Relaxed surfaces of MgHgCd2Se4 (I-42m)

Miller indices refer to the conventional cell with roughly a = 6.2 Å, c = 12.3 Å. A slab's termination, or an adsorbate's site, needn't be the most stable one. Unless it was free, the lattice is the bulk crystal's, which may come from another functional.

A (110) slab (6 Cd, 3 Hg, 3 Mg and 12 Se atoms), relaxed in r2SCAN+rVV10 with the first 8 atoms held:
24
Lattice="7.4401 0 0 -2.5079 7.0047 0 0 0 25.1538" pbc="T T F"
Hg 0 0 11.473
Se 0.044 2.668 11.473
Mg 2.466 3.502 11.473
Se 2.435 6.064 11.473
Cd 3.72 0 13.615
Se 3.692 2.639 13.55
Cd -1.254 3.502 13.615
Se -1.282 6.141 13.68
Se -0.121 2.609 7.007
Se 2.435 6.239 7.007
Mg 7.163 0.195 7.69
Hg 2.073 3.779 7.694
Cd -1.217 3.441 9.245
Cd 1.282 6.99 9.245
Se -1.219 6.097 9.308
Se 3.711 2.626 9.426
Se 0.031 2.558 15.724
Se 2.534 6.114 15.724
Mg -2.494 6.995 15.822
Hg 2.598 3.41 15.893
Cd 3.389 0.219 17.378
Cd 5.868 3.741 17.378
Se -1.405 6.228 17.998
Se 3.651 2.668 18.17

A (102) slab (10 Cd, 5 Hg, 5 Mg and 20 Se atoms), relaxed in r2SCAN+rVV10:
40
Lattice="6.0577 0 0 0 17.1701 0 0 0 23.0602" pbc="T T F"
Se 1.475 4.323 6.994
Se 1.524 8.626 6.994
Se 1.521 12.808 7.087
Se 1.399 17.121 7.112
Cd 2.725 6.455 7.728
Mg 2.74 10.713 7.705
Hg 2.622 2.131 7.753
Cd 2.69 14.994 7.778
Cd 0.108 4.32 9.244
Hg 0.292 8.602 9.304
Cd 0.131 12.84 9.312
Mg 0.088 17.168 9.302
Se 4.699 2.118 9.37
Se 4.622 10.702 9.376
Se 4.706 15.045 9.402
Se 4.649 6.478 9.452
Se 1.529 0.047 11.464
Cd 3.147 2.16 11.5
Se 1.645 4.358 11.45
Mg 3.162 6.448 11.53
Hg 3.081 15.033 11.53
Se 1.645 8.538 11.61
Cd 3.147 10.735 11.561
Se 1.529 12.849 11.596
Se 4.649 6.418 13.608
Cd 0.131 0.055 13.748
Se 4.622 2.194 13.684
Se 4.699 10.778 13.69
Se 4.706 15.021 13.659
Hg 0.292 4.293 13.757
Cd 0.108 8.576 13.816
Mg 0.088 12.898 13.758
Cd 2.725 6.441 15.332
Hg 2.622 10.765 15.307
Cd 2.69 15.071 15.282
Mg 2.74 2.183 15.355
Se 1.399 12.944 15.948
Se 1.521 0.087 15.973
Se 1.524 4.27 16.066
Se 1.475 8.573 16.066

A (001) slab (6 Cd, 3 Hg, 3 Mg and 12 Se atoms), relaxed in r2SCAN+rVV10:
24
Lattice="6.0577 0 0 0 6.0577 0 0 0 32.63" pbc="T T F"
Cd 0 3.029 8.541
Se 4.385 1.244 8.669
Se 1.672 4.814 8.669
Mg 0 0 10.228
Hg 3.029 3.029 10.183
Se 1.449 1.498 11.731
Se 4.609 4.56 11.731
Cd 3.029 0 13.23
Cd 0 3.029 13.316
Se 4.483 1.546 14.815
Se 1.575 4.512 14.815
Hg 0 0 16.315
Mg 3.029 3.029 16.315
Se 1.575 1.546 17.815
Se 4.483 4.512 17.815
Cd 0 3.029 19.314
Cd 3.029 0 19.4
Se 4.609 1.498 20.899
Se 1.449 4.56 20.899
Mg 0 0 22.402
Hg 3.029 3.029 22.446
Se 1.672 1.244 23.961
Se 4.385 4.814 23.961
Cd 0 3.029 24.089

A (101) slab (12 Cd, 6 Hg, 6 Mg and 24 Se atoms), relaxed in r2SCAN+rVV10:
48
Lattice="6.0577 0 0 0 13.5913 0 0 0 30.6482" pbc="T T F"
Se 1.099 10.118 7.564
Se 4.375 3.309 7.819
Hg 0.074 4.904 8.416
Cd 2.844 9.085 8.886
Se 4.36 12.748 8.974
Cd 5.629 1.333 9.073
Se 1.874 6.273 9.379
Mg 0.031 10.972 9.635
Mg 3.099 4.066 9.959
Se 1.602 2.053 10.544
Se 4.699 8.927 10.619
Cd 3.09 13.438 11.123
Cd 0.108 6.825 11.342
Se 1.416 11.529 11.809
Se 4.621 4.747 11.904
Hg 3.088 9.627 12.624
Hg 0.092 2.651 12.691
Se 4.485 0.665 13.253
Se 1.546 7.546 13.412
Cd 3.1 5.489 13.943
Cd 0.012 12.243 13.918
Se 1.643 3.408 14.689
Se 4.608 10.198 14.735
Mg 3.076 1.365 15.276
Mg 0.047 8.222 15.373
Se 1.579 12.98 15.913
Se 4.672 6.179 15.959
Cd 0.072 4.098 16.705
Cd 3.041 10.935 16.73
Se 4.575 2.041 17.236
Se 1.456 8.922 17.395
Hg 3.121 6.936 17.958
Hg 0.059 13.552 18.024
Se 1.593 4.84 18.744
Se 4.445 11.649 18.839
Cd 3.137 2.762 19.306
Cd 0.062 9.741 19.525
Se 1.67 0.66 20.029
Se 4.631 7.534 20.105
Mg 0.07 5.521 20.69
Mg 3.06 12.207 21.013
Se 4.903 3.314 21.269
Cd 2.6 8.254 21.575
Se 1.331 10.43 21.674
Cd 5.873 0.502 21.762
Hg 3.103 4.683 22.233
Se 1.346 6.278 22.829
Se 4.128 13.061 23.085
